Relaxed point defects in OAl2C7Si6 (Pmc21)

Each is one defect in a periodic cell, named by the atoms that it adds and removes. Nearby atoms may have rearranged, and its site needn't be the most stable one. Unless it was free, the lattice is the bulk crystal's, which may come from another functional.

One C vacancy (Al24C83O12Si72, charge +1, atomic moments summing to 0.4 μB), loosely relaxed in r2SCAN:
191
Lattice="0 0 -10.1225 9.3305 0 -5.0613 0 -21.3961 0" pbc="T T T"
C 9.33 -9.808 -15.165
C 9.327 -4.509 -15.18
Al 7.805 -1.862 -13.384
Al 6.223 -20.444 -13.326
Al 9.324 -20.411 -13.334
Si 7.772 -17.788 -13.251
Si 7.775 -12.474 -13.254
Si 6.22 -9.823 -13.263
Si 7.772 -7.175 -13.27
Si 6.226 -4.515 -13.274
Si 9.318 -4.531 -13.283
Si 6.22 -15.128 -13.247
C 7.769 -19.6 -12.712
O 6.226 -0.875 -12.735
O 9.31 -0.842 -12.705
C 6.219 -16.913 -12.61
C 9.329 -16.915 -12.612
C 7.775 -14.25 -12.621
C 4.665 -14.249 -12.621
C 6.22 -11.594 -12.628
C 4.666 -8.939 -12.638
C 7.774 -8.941 -12.637
C 6.222 -6.285 -12.646
C 9.327 -6.293 -12.647
C 4.669 -3.66 -12.636
C 7.782 -3.644 -12.638
Al 1.556 -19.541 -10.804
Al 4.654 -19.524 -10.802
Al 7.75 -19.507 -10.8
Si 1.555 -3.715 -10.785
Si 4.638 -3.603 -10.765
Si 7.754 -3.596 -10.756
Al 2.862 -0.933 -10.836
Al 6.125 -0.939 -10.807
Al 9.217 -0.872 -10.751
Si 3.109 -16.884 -10.709
Si 6.218 -16.877 -10.709
Si 9.329 -16.878 -10.71
Si 1.555 -14.236 -10.718
Si 4.664 -14.235 -10.718
Si 7.775 -14.234 -10.718
Si 3.11 -11.589 -10.726
Si 6.22 -11.587 -10.726
Si 1.555 -8.943 -10.735
Si 4.666 -8.938 -10.736
Si 7.773 -8.933 -10.735
Si 3.109 -6.301 -10.749
Si 6.213 -6.267 -10.743
Si 9.323 -6.284 -10.746
C 4.491 -1.775 -10.257
O 3.125 -20.504 -10.159
O 6.2 -20.542 -10.181
O 9.32 -20.52 -10.171
C 7.697 -1.796 -10.199
C 1.555 -17.748 -10.069
C 4.667 -17.741 -10.068
C 7.773 -17.734 -10.064
C 0.001 -15.109 -10.088
C 3.11 -15.109 -10.088
C 6.22 -15.106 -10.088
C 1.555 -12.46 -10.095
C 4.665 -12.459 -10.095
C 7.775 -12.458 -10.095
C 3.111 -9.808 -10.104
C 6.22 -9.806 -10.104
C 9.329 -9.802 -10.104
C 1.555 -7.16 -10.112
C 4.667 -7.153 -10.112
C 7.769 -7.144 -10.112
C 3.114 -4.509 -10.118
C 6.202 -4.47 -10.116
C 9.317 -4.483 -10.115
Al 3.117 -20.411 -8.272
Al 6.217 -20.444 -8.264
Al 4.636 -1.861 -8.323
Al 7.765 -1.862 -8.272
Si 1.555 -17.79 -8.191
Si 4.668 -17.788 -8.189
Si 7.775 -17.79 -8.188
Si 0 -15.129 -8.186
Si 3.11 -15.129 -8.186
Si 6.221 -15.128 -8.186
Si 9.329 -15.129 -8.185
Si 1.555 -12.474 -8.192
Si 4.665 -12.474 -8.193
Si 7.775 -12.473 -8.193
Si -0.001 -9.824 -8.201
Si 3.11 -9.824 -8.201
Si 6.22 -9.823 -8.202
Si 9.329 -9.822 -8.202
Si 1.555 -7.176 -8.209
Si 4.668 -7.175 -8.209
Si 7.77 -7.17 -8.21
Si 3.123 -4.531 -8.222
Si 6.215 -4.514 -8.213
Si 9.311 -4.523 -8.213
C 4.672 -19.599 -7.65
C 7.772 -19.607 -7.66
O 6.215 -0.873 -7.674
C 1.555 -19.606 -7.649
C 3.111 -16.915 -7.55
C 1.555 -14.251 -7.559
C 4.666 -14.25 -7.559
C 7.775 -14.249 -7.56
C 0 -11.594 -7.566
C 3.11 -11.594 -7.566
C 6.22 -11.594 -7.567
C 1.555 -8.942 -7.576
C 4.666 -8.941 -7.576
C 7.775 -8.939 -7.577
C 3.113 -6.293 -7.586
C 6.218 -6.285 -7.585
C 1.555 -3.708 -7.599
C 7.772 -3.659 -7.575
C 4.658 -3.644 -7.576
O 3.133 -0.84 -7.642
C 6.221 -16.912 -7.549
C 9.329 -16.913 -7.549
Al 1.556 -1.821 -7.503
Al 1.556 -19.506 -5.739
Al 4.692 -19.507 -5.739
Al 7.787 -19.523 -5.741
Si 1.555 -14.234 -5.657
Si 4.666 -14.234 -5.657
Si 7.776 -14.235 -5.657
Si 0 -11.585 -5.664
Si 3.11 -11.585 -5.664
Si 6.22 -11.587 -5.665
Si 1.555 -8.934 -5.674
Si 4.667 -8.933 -5.674
Si 7.775 -8.938 -5.675
Si 3.118 -6.284 -5.684
Si 6.227 -6.268 -5.682
Si 1.555 -3.696 -5.699
Si 4.687 -3.596 -5.694
Si 7.802 -3.602 -5.704
Al 3.224 -0.873 -5.688
Al 6.315 -0.938 -5.746
Si 3.112 -16.878 -5.649
Si 6.223 -16.877 -5.647
C 1.555 -1.778 -5.37
C 7.948 -1.775 -5.196
O 3.122 -20.519 -5.11
O 6.242 -20.542 -5.12
O 9.317 -20.503 -5.099
C 7.774 -7.153 -5.051
C 1.555 -7.145 -5.053
C 4.672 -7.144 -5.051
C 3.124 -4.483 -5.053
C 6.238 -4.471 -5.055
C 4.745 -1.796 -5.135
C 1.555 -17.732 -5.005
C 4.668 -17.734 -5.003
C 7.774 -17.741 -5.006
C -0.001 -15.106 -5.027
C 3.111 -15.106 -5.027
C 6.221 -15.105 -5.027
C 1.555 -12.457 -5.034
C 4.665 -12.458 -5.034
C 7.775 -12.459 -5.034
C 3.111 -9.803 -5.043
C 6.22 -9.806 -5.043
Al 1.555 -1.862 -3.368
Al 0.002 -20.428 -3.193
Al 3.108 -20.428 -3.193
Si 1.555 -7.174 -3.151
Si 3.129 -4.523 -3.152
Al 4.676 -1.863 -3.21
Si 1.555 -17.781 -3.127
Si 4.666 -17.79 -3.126
Si 3.111 -15.129 -3.124
Si 1.555 -12.474 -3.131
Si 4.665 -12.473 -3.132
Si 3.111 -9.822 -3.14
Si 4.67 -7.17 -3.149
O 0.038 -0.887 -2.71
O 3.071 -0.888 -2.711
C 1.555 -19.589 -2.605
C 4.669 -19.608 -2.599
C 3.112 -16.913 -2.488
C 1.555 -14.251 -2.499
C 0 -11.594 -2.506
C 3.11 -11.594 -2.506
C 1.555 -8.942 -2.516
C 0.002 -6.291 -2.526
C 3.108 -6.291 -2.526
C 1.555 -3.63 -2.55
Al 0.247 -0.932 -0.715
Si 0.002 -16.884 -0.586
Si -0.001 -11.588 -0.603
Si 0.001 -6.301 -0.626

One C vacancy (Al24C83O12Si72, charge -1, atomic moments summing to 0.4 μB), relaxed in r2SCAN:
191
Lattice="0 0 -10.1225 9.3305 0 -5.0613 0 -21.3961 0" pbc="T T T"
C 9.329 -9.809 -15.158
C 9.32 -4.523 -15.136
Al 6.225 -20.45 -13.336
Si 7.776 -17.808 -13.271
Si 6.222 -15.137 -13.259
Si 7.776 -12.476 -13.257
Si 6.22 -9.816 -13.253
Si 6.223 -4.505 -13.251
Al 7.81 -1.854 -13.332
Si 7.776 -7.161 -13.247
C 7.781 -19.606 -12.737
O 6.213 -0.868 -12.736
O 9.301 -0.871 -12.688
C 6.222 -16.912 -12.631
C 4.665 -14.25 -12.632
C 7.777 -14.251 -12.632
C 6.22 -11.593 -12.628
C 4.665 -8.937 -12.625
C 7.775 -8.94 -12.624
C 6.22 -6.286 -12.624
C 7.775 -3.659 -12.617
C 4.67 -3.646 -12.613
Al 1.556 -19.595 -10.833
Al 4.656 -19.531 -10.818
Al 7.769 -19.544 -10.821
Al 6.104 -0.957 -10.807
Al 9.311 -0.961 -10.789
Al 2.792 -0.928 -10.808
Si 3.106 -16.901 -10.729
Si 6.221 -16.889 -10.729
Si 1.555 -14.242 -10.728
Si 4.664 -14.243 -10.728
Si 7.776 -14.239 -10.728
Si 3.11 -11.586 -10.724
Si 6.221 -11.585 -10.725
Si 1.555 -8.932 -10.723
Si 4.668 -8.928 -10.722
Si 7.774 -8.92 -10.721
Si 3.111 -6.282 -10.719
Si 6.213 -6.254 -10.72
Si 9.33 -6.252 -10.713
Si 1.556 -3.655 -10.671
Si 4.628 -3.587 -10.733
Si 7.756 -3.588 -10.741
O 3.151 -20.469 -10.175
O 6.199 -20.543 -10.197
O 9.314 -20.534 -10.202
C 4.464 -1.77 -10.215
C 7.696 -1.79 -10.235
C 1.555 -17.769 -10.1
C 4.671 -17.737 -10.089
C 7.774 -17.745 -10.091
C 0.002 -15.115 -10.103
C 3.108 -15.115 -10.103
C 6.222 -15.108 -10.101
C 1.555 -12.462 -10.099
C 4.665 -12.462 -10.099
C 7.777 -12.459 -10.099
C 3.112 -9.809 -10.096
C 6.222 -9.807 -10.095
C 1.556 -7.162 -10.092
C 4.669 -7.156 -10.09
C 7.772 -7.14 -10.09
C 3.123 -4.524 -10.075
C 6.202 -4.469 -10.094
C 9.327 -4.466 -10.088
Al 1.558 -1.893 -8.432
Al 0.01 -20.472 -8.28
Al 3.099 -20.472 -8.279
Al 6.214 -20.45 -8.274
Al 9.315 -20.45 -8.281
Al 4.631 -1.854 -8.271
Al 7.765 -1.855 -8.31
Si 1.555 -17.818 -8.215
Si 4.664 -17.808 -8.21
Si 7.772 -17.799 -8.21
Si 0.001 -15.141 -8.2
Si 3.109 -15.141 -8.2
Si 6.219 -15.137 -8.198
Si 1.555 -12.476 -8.195
Si 4.665 -12.476 -8.196
Si 7.776 -12.475 -8.195
Si -0.001 -9.817 -8.192
Si 3.111 -9.817 -8.192
Si 6.221 -9.816 -8.191
Si 1.555 -7.163 -8.187
Si 4.666 -7.161 -8.186
Si 7.776 -7.155 -8.188
Si 0 -4.517 -8.175
Si 3.112 -4.517 -8.175
Si 6.219 -4.505 -8.19
Si 9.33 -4.49 -8.18
O 9.235 -0.843 -7.773
C 1.555 -19.604 -7.662
C 4.659 -19.604 -7.676
C 7.765 -19.587 -7.682
O 6.227 -0.868 -7.674
C 0.001 -16.918 -7.573
C 3.108 -16.918 -7.573
C 6.218 -16.911 -7.569
C 1.555 -14.252 -7.571
C 4.663 -14.25 -7.571
C 7.775 -14.25 -7.57
C 0 -11.593 -7.567
C 3.11 -11.593 -7.567
C 6.22 -11.593 -7.567
C 1.555 -8.941 -7.565
C 4.666 -8.94 -7.563
C 7.776 -8.937 -7.564
C 0.002 -6.293 -7.554
C 3.109 -6.293 -7.554
C 6.222 -6.286 -7.563
C 4.667 -3.658 -7.555
C 7.771 -3.645 -7.552
O 3.146 -0.868 -7.622
C 1.556 -3.647 -7.545
Al 4.671 -19.544 -5.759
Al 7.783 -19.529 -5.757
Al 1.556 -19.545 -5.747
Si 0.001 -16.894 -5.672
Si 3.11 -16.894 -5.672
Si 6.22 -16.889 -5.667
Si 1.555 -14.24 -5.667
Si 4.664 -14.239 -5.667
Si 7.776 -14.243 -5.667
Si 0 -11.582 -5.664
Si 3.11 -11.582 -5.664
Si 6.219 -11.584 -5.663
Si 1.555 -8.921 -5.662
Si 4.667 -8.92 -5.66
Si 7.773 -8.927 -5.66
Si 3.112 -6.253 -5.652
Si 6.229 -6.254 -5.659
Si 1.555 -3.565 -5.66
Si 4.685 -3.588 -5.678
Si 7.814 -3.586 -5.673
Al 3.131 -0.962 -5.726
Al 6.335 -0.957 -5.744
C 4.744 -1.792 -5.169
C 7.976 -1.769 -5.153
O 3.127 -20.534 -5.141
O 6.241 -20.543 -5.136
O 9.287 -20.468 -5.115
C 1.555 -1.782 -5.097
C 1.555 -17.741 -5.034
C 4.666 -17.745 -5.029
C 7.77 -17.736 -5.028
C 0 -15.111 -5.042
C 3.111 -15.111 -5.042
C 6.218 -15.107 -5.04
C 1.555 -12.459 -5.037
C 4.664 -12.459 -5.037
C 7.775 -12.462 -5.038
C 0 -9.802 -5.035
C 3.11 -9.802 -5.035
C 6.219 -9.807 -5.034
C 7.773 -7.156 -5.029
C 1.556 -7.142 -5.03
C 4.67 -7.14 -5.03
C 3.114 -4.466 -5.026
C 6.239 -4.469 -5.032
Al 3.124 -20.453 -3.217
Si 1.555 -17.801 -3.155
Al 4.673 -1.856 -3.245
Si 4.668 -17.8 -3.148
Si 0 -15.138 -3.137
Si 3.11 -15.138 -3.137
Si 1.555 -12.474 -3.134
Si 4.665 -12.475 -3.134
Si 0 -9.814 -3.131
Si 3.111 -9.814 -3.131
Si 1.555 -7.153 -3.129
Si 4.665 -7.155 -3.127
Si 3.112 -4.491 -3.118
Al 1.556 -1.794 -3.147
O 3.2 -0.847 -2.713
C 1.555 -19.596 -2.648
C 4.674 -19.589 -2.62
C 0 -16.913 -2.51
C 3.11 -16.913 -2.51
C 1.555 -14.249 -2.51
C 0 -11.592 -2.506
C 3.11 -11.592 -2.506
C 1.555 -8.936 -2.504
C 0.003 -6.281 -2.499
C 3.109 -6.281 -2.499
C 1.556 -3.634 -2.45
Al 0.305 -0.918 -0.702
Si 0.004 -16.901 -0.606
Si -0.001 -11.586 -0.602
Si 0 -6.281 -0.596

One Al vacancy (Al23C84O12Si72, charge -3), relaxed in r2SCAN:
191
Lattice="0 0 -10.1225 9.3305 0 -5.0613 0 -21.3961 0" pbc="T T T"
Al 6.223 -20.461 -13.315
Al 9.32 -20.495 -13.287
Si 7.771 -17.791 -13.273
Si 6.22 -15.127 -13.263
Si 7.778 -12.472 -13.262
Si 6.223 -9.818 -13.259
Si 7.78 -7.151 -13.253
Al 7.882 -1.861 -13.292
Si 6.227 -4.5 -13.244
C 7.769 -19.555 -12.751
O 6.214 -0.848 -12.705
C 6.222 -16.888 -12.635
C 4.662 -14.246 -12.637
C 7.779 -14.245 -12.637
C 6.221 -11.6 -12.635
C 4.671 -8.955 -12.632
C 7.773 -8.947 -12.633
C 6.22 -6.298 -12.627
C 9.324 -6.298 -12.635
C 4.663 -3.658 -12.599
C 7.773 -3.672 -12.605
O 9.121 -0.738 -12.606
C 1.555 -1.794 -10.887
Al 1.555 -19.576 -10.802
Al 4.668 -19.536 -10.804
Al 7.782 -19.545 -10.826
Si 1.556 -3.612 -10.795
Al 6.213 -0.976 -10.798
Al 3.152 -0.936 -10.833
Si 3.108 -16.896 -10.732
Si 6.222 -16.884 -10.734
Si 1.556 -14.237 -10.732
Si 4.664 -14.236 -10.733
Si 7.778 -14.235 -10.733
Si 3.11 -11.577 -10.731
Si 6.22 -11.58 -10.731
Si 1.555 -8.913 -10.729
Si 4.666 -8.918 -10.729
Si 7.774 -8.918 -10.73
Si 6.218 -6.257 -10.723
Si 3.111 -6.247 -10.719
Si 4.651 -3.589 -10.713
Si 7.77 -3.604 -10.735
O 3.129 -20.52 -10.182
O 6.225 -20.528 -10.193
O 9.318 -20.507 -10.193
C 7.766 -1.818 -10.212
C 1.556 -17.753 -10.095
C 4.669 -17.727 -10.093
C 7.773 -17.736 -10.092
C 0.003 -15.109 -10.107
C 3.109 -15.109 -10.107
C 6.222 -15.1 -10.106
C 1.556 -12.459 -10.105
C 4.664 -12.459 -10.105
C 7.777 -12.458 -10.104
C 0.001 -9.807 -10.102
C 3.11 -9.807 -10.103
C 6.22 -9.811 -10.101
C 1.555 -7.15 -10.099
C 4.666 -7.155 -10.096
C 7.773 -7.156 -10.098
C 0.011 -4.478 -10.083
C 3.1 -4.478 -10.083
C 6.213 -4.492 -10.086
C 9.311 -4.497 -10.09
C 4.661 -1.798 -10.149
Al 6.217 -20.461 -8.254
Al 9.301 -20.461 -8.286
Al 7.74 -1.867 -8.303
Al 3.121 -20.495 -8.226
Si 1.555 -17.819 -8.209
Si 4.669 -17.791 -8.212
Si 7.768 -17.794 -8.208
Si 0.003 -15.137 -8.202
Si 3.108 -15.137 -8.201
Si 6.221 -15.128 -8.202
Si 1.555 -12.47 -8.2
Si 4.663 -12.472 -8.2
Si 7.778 -12.472 -8.2
Si 0.001 -9.808 -8.197
Si 3.11 -9.808 -8.198
Si 6.219 -9.818 -8.198
Si 4.661 -7.151 -8.193
Si 7.77 -7.167 -8.193
Si 1.556 -7.143 -8.192
Si 0.054 -4.458 -8.164
Si 3.058 -4.458 -8.163
Si 6.214 -4.5 -8.183
Si 9.322 -4.54 -8.208
Al 4.56 -1.861 -8.231
C 1.555 -19.596 -7.677
C 4.672 -19.555 -7.689
C 7.764 -19.561 -7.671
O 9.105 -0.776 -7.685
C 0.004 -16.905 -7.573
C 3.107 -16.905 -7.573
C 6.219 -16.888 -7.573
C 1.556 -14.244 -7.575
C 4.662 -14.245 -7.576
C 7.78 -14.247 -7.575
C 0.001 -11.592 -7.573
C 3.11 -11.592 -7.574
C 6.22 -11.6 -7.574
C 7.771 -8.955 -7.57
C 1.556 -8.941 -7.571
C 4.668 -8.947 -7.572
C 3.119 -6.298 -7.573
C 6.222 -6.298 -7.565
C 9.314 -6.323 -7.562
O 6.227 -0.848 -7.643
C 1.556 -3.694 -7.491
C 4.668 -3.672 -7.545
C 7.779 -3.658 -7.537
O 3.321 -0.738 -7.546
Al 1.556 -19.565 -5.75
Al 4.659 -19.545 -5.765
Al 0.038 -1.016 -5.754
Al 3.071 -1.018 -5.756
Al 9.289 -0.936 -5.772
Al 7.774 -19.536 -5.743
Si 0.002 -16.897 -5.67
Si 3.109 -16.897 -5.67
Si 6.22 -16.884 -5.673
Si 1.555 -14.238 -5.671
Si 4.663 -14.235 -5.672
Si 7.778 -14.237 -5.671
Si 0.001 -11.576 -5.669
Si 3.11 -11.576 -5.67
Si 6.221 -11.58 -5.67
Si 1.555 -8.911 -5.668
Si 4.668 -8.918 -5.669
Si 7.776 -8.918 -5.667
Si 6.224 -6.257 -5.661
Si -0.001 -6.249 -5.676
Si 3.112 -6.249 -5.676
Si 1.556 -3.571 -5.66
Si 4.67 -3.604 -5.674
Si 7.79 -3.59 -5.651
Al 6.227 -0.976 -5.737
C 4.674 -1.818 -5.151
O 3.124 -20.507 -5.131
O 6.217 -20.528 -5.132
O 9.313 -20.52 -5.12
C 7.78 -1.798 -5.087
C 1.556 -17.75 -5.028
C 4.669 -17.736 -5.031
C 7.773 -17.727 -5.031
C 0.002 -15.109 -5.045
C 3.109 -15.109 -5.045
C 6.22 -15.1 -5.045
C 1.556 -12.459 -5.043
C 4.664 -12.458 -5.043
C 7.777 -12.459 -5.043
C 0 -9.806 -5.041
C 3.111 -9.806 -5.042
C 6.222 -9.811 -5.04
C 4.669 -7.156 -5.037
C 7.776 -7.155 -5.034
C 1.555 -7.147 -5.038
C 3.13 -4.496 -5.029
C 6.228 -4.492 -5.025
C 1.555 -1.79 -4.932
Al 3.139 -20.462 -3.225
Al 4.701 -1.867 -3.242
Si 1.555 -17.826 -3.145
Si 4.673 -17.794 -3.147
Si 0.003 -15.14 -3.141
Si 3.108 -15.14 -3.141
Si 1.555 -12.473 -3.14
Si 4.663 -12.472 -3.139
Si 0 -9.813 -3.137
Si 3.111 -9.812 -3.138
Si 1.556 -7.154 -3.132
Si 4.672 -7.167 -3.132
Si 3.12 -4.541 -3.147
Al 1.556 -1.902 -2.884
C 1.555 -19.624 -2.615
C 4.676 -19.562 -2.61
O 3.336 -0.777 -2.624
C 0.004 -16.911 -2.511
C 3.107 -16.911 -2.511
C 1.556 -14.248 -2.514
C 0.002 -11.595 -2.512
C 3.109 -11.594 -2.513
C 1.556 -8.947 -2.51
C 3.129 -6.324 -2.501
C 1.556 -3.835 -2.537
Si 0.003 -16.897 -0.609
Si 0.002 -11.577 -0.608
Si -0.001 -6.247 -0.596

One Al vacancy (Al23C84O12Si72, charge -2, atomic moments summing to 0.5 μB), relaxed in r2SCAN:
191
Lattice="0 0 -10.1225 9.3305 0 -5.0613 0 -21.3961 0" pbc="T T T"
Al 9.324 -20.498 -13.288
Al 6.222 -20.45 -13.318
Si 7.773 -17.791 -13.27
Si 6.222 -15.128 -13.261
Si 7.779 -12.473 -13.26
Si 6.223 -9.821 -13.259
Si 7.773 -7.157 -13.257
Si 6.219 -4.499 -13.253
Si 9.315 -4.494 -13.262
Al 7.848 -1.837 -13.3
C 7.773 -19.564 -12.749
O 6.21 -0.85 -12.711
C 6.222 -16.892 -12.631
C 4.663 -14.246 -12.634
C 7.779 -14.245 -12.634
C 6.223 -11.597 -12.633
C 4.672 -8.951 -12.632
C 7.776 -8.942 -12.632
C 6.221 -6.291 -12.628
C 4.661 -3.654 -12.609
C 7.769 -3.657 -12.614
O 9.133 -0.762 -12.618
Al 1.556 -19.567 -10.8
Al 4.666 -19.531 -10.802
Al 7.781 -19.537 -10.826
Si 1.555 -3.611 -10.811
C 1.555 -1.802 -10.846
Al 6.214 -0.961 -10.799
Al 3.149 -0.929 -10.829
Si 3.108 -16.894 -10.728
Si 6.222 -16.883 -10.73
Si 1.556 -14.237 -10.73
Si 4.664 -14.237 -10.73
Si 7.778 -14.236 -10.73
Si 3.11 -11.58 -10.73
Si 6.221 -11.582 -10.729
Si 1.555 -8.919 -10.731
Si 4.666 -8.922 -10.729
Si 7.774 -8.922 -10.729
Si 3.113 -6.255 -10.726
Si 6.218 -6.258 -10.724
Si 9.328 -6.259 -10.728
Si 4.658 -3.58 -10.726
Si 7.767 -3.596 -10.738
O 3.126 -20.526 -10.182
O 6.226 -20.53 -10.191
O 9.32 -20.514 -10.192
C 4.665 -1.796 -10.16
C 7.766 -1.815 -10.215
C 1.556 -17.752 -10.089
C 4.668 -17.727 -10.088
C 7.773 -17.737 -10.087
C 0.003 -15.108 -10.103
C 3.109 -15.107 -10.103
C 6.222 -15.1 -10.103
C 1.556 -12.457 -10.103
C 4.664 -12.457 -10.103
C 7.777 -12.457 -10.102
C 0.002 -9.805 -10.102
C 3.11 -9.805 -10.102
C 6.22 -9.808 -10.101
C 4.666 -7.152 -10.097
C 7.772 -7.155 -10.099
C 1.556 -7.148 -10.101
C 0.008 -4.477 -10.096
C 3.103 -4.476 -10.096
C 6.214 -4.488 -10.094
C 9.31 -4.499 -10.096
Al 9.304 -20.452 -8.283
Al 6.219 -20.45 -8.256
Al 7.75 -1.858 -8.305
Al 3.117 -20.498 -8.227
Si 1.555 -17.818 -8.205
Si 4.668 -17.791 -8.208
Si 7.769 -17.792 -8.204
Si 0.003 -15.137 -8.199
Si 3.108 -15.137 -8.199
Si 6.22 -15.128 -8.2
Si 1.555 -12.473 -8.199
Si 4.663 -12.473 -8.199
Si 7.777 -12.474 -8.199
Si 0.001 -9.813 -8.198
Si 3.11 -9.813 -8.198
Si 6.218 -9.821 -8.198
Si 1.556 -7.154 -8.198
Si 4.668 -7.157 -8.196
Si 7.768 -7.17 -8.194
Si 3.126 -4.494 -8.2
Si 6.222 -4.499 -8.192
Si 9.32 -4.543 -8.207
Al 4.594 -1.837 -8.239
C 1.555 -19.602 -7.674
C 4.668 -19.564 -7.688
C 7.767 -19.566 -7.667
O 9.137 -0.786 -7.694
C 0.004 -16.907 -7.569
C 3.107 -16.907 -7.569
C 6.219 -16.892 -7.569
C 1.556 -14.245 -7.572
C 4.662 -14.245 -7.573
C 7.778 -14.247 -7.572
C 0.002 -11.591 -7.572
C 3.109 -11.591 -7.572
C 6.219 -11.597 -7.571
C 7.769 -8.951 -7.571
C 1.556 -8.938 -7.571
C 4.666 -8.942 -7.571
C -0.001 -6.294 -7.57
C 3.112 -6.294 -7.57
C 6.22 -6.29 -7.567
C 9.313 -6.32 -7.566
C 4.672 -3.657 -7.553
O 3.308 -0.761 -7.558
O 6.231 -0.85 -7.649
C 1.556 -3.815 -7.458
C 7.781 -3.654 -7.548
Al 1.556 -19.553 -5.751
Al 4.661 -19.537 -5.765
Al 0.025 -0.99 -5.754
Al 3.085 -0.99 -5.755
Al 9.292 -0.929 -5.767
Al 7.776 -19.531 -5.74
Si 0.002 -16.894 -5.666
Si 3.109 -16.894 -5.666
Si 6.22 -16.884 -5.669
Si 1.555 -14.238 -5.669
Si 4.664 -14.236 -5.669
Si 7.778 -14.237 -5.669
Si 0.001 -11.58 -5.668
Si 3.11 -11.58 -5.668
Si 6.221 -11.582 -5.668
Si 1.555 -8.919 -5.667
Si 4.667 -8.922 -5.668
Si 7.776 -8.922 -5.668
Si 3.113 -6.259 -5.667
Si 6.224 -6.258 -5.663
Si 9.329 -6.256 -5.665
Si 4.674 -3.596 -5.677
Si 7.783 -3.58 -5.664
Al 6.226 -0.962 -5.738
Si 1.556 -3.564 -5.584
C 4.674 -1.815 -5.155
O 3.122 -20.514 -5.131
O 6.216 -20.53 -5.13
O 9.316 -20.526 -5.12
C 7.777 -1.796 -5.097
C 1.556 -17.748 -5.023
C 4.668 -17.737 -5.026
C 7.774 -17.727 -5.027
C 0.002 -15.108 -5.041
C 3.11 -15.108 -5.041
C 6.22 -15.1 -5.042
C 1.556 -12.458 -5.041
C 4.664 -12.457 -5.041
C 7.777 -12.457 -5.042
C 0 -9.805 -5.041
C 3.111 -9.805 -5.041
C 6.222 -9.808 -5.04
C 4.67 -7.154 -5.038
C 7.777 -7.152 -5.036
C 1.556 -7.148 -5.038
C 3.131 -4.498 -5.035
C 6.227 -4.488 -5.033
C 1.555 -1.786 -4.965
Al 3.136 -20.452 -3.222
Al 4.692 -1.858 -3.244
Si 1.555 -17.819 -3.141
Si 4.672 -17.792 -3.143
Si 0.003 -15.138 -3.137
Si 3.108 -15.138 -3.137
Si 1.555 -12.473 -3.138
Si 4.665 -12.474 -3.138
Si -0.001 -9.816 -3.136
Si 3.112 -9.815 -3.137
Si 1.556 -7.159 -3.131
Si 4.674 -7.17 -3.133
Si 3.122 -4.543 -3.146
Al 1.555 -1.884 -2.884
C 1.555 -19.622 -2.612
C 4.675 -19.566 -2.605
C 1.556 -3.822 -2.551
O 3.304 -0.787 -2.632
C 0.003 -16.911 -2.507
C 3.108 -16.911 -2.507
C 1.556 -14.247 -2.511
C 0 -11.593 -2.511
C 3.111 -11.593 -2.511
C 1.556 -8.945 -2.511
C 3.129 -6.32 -2.505
Si 0.003 -16.894 -0.605
Si 0.001 -11.58 -0.608
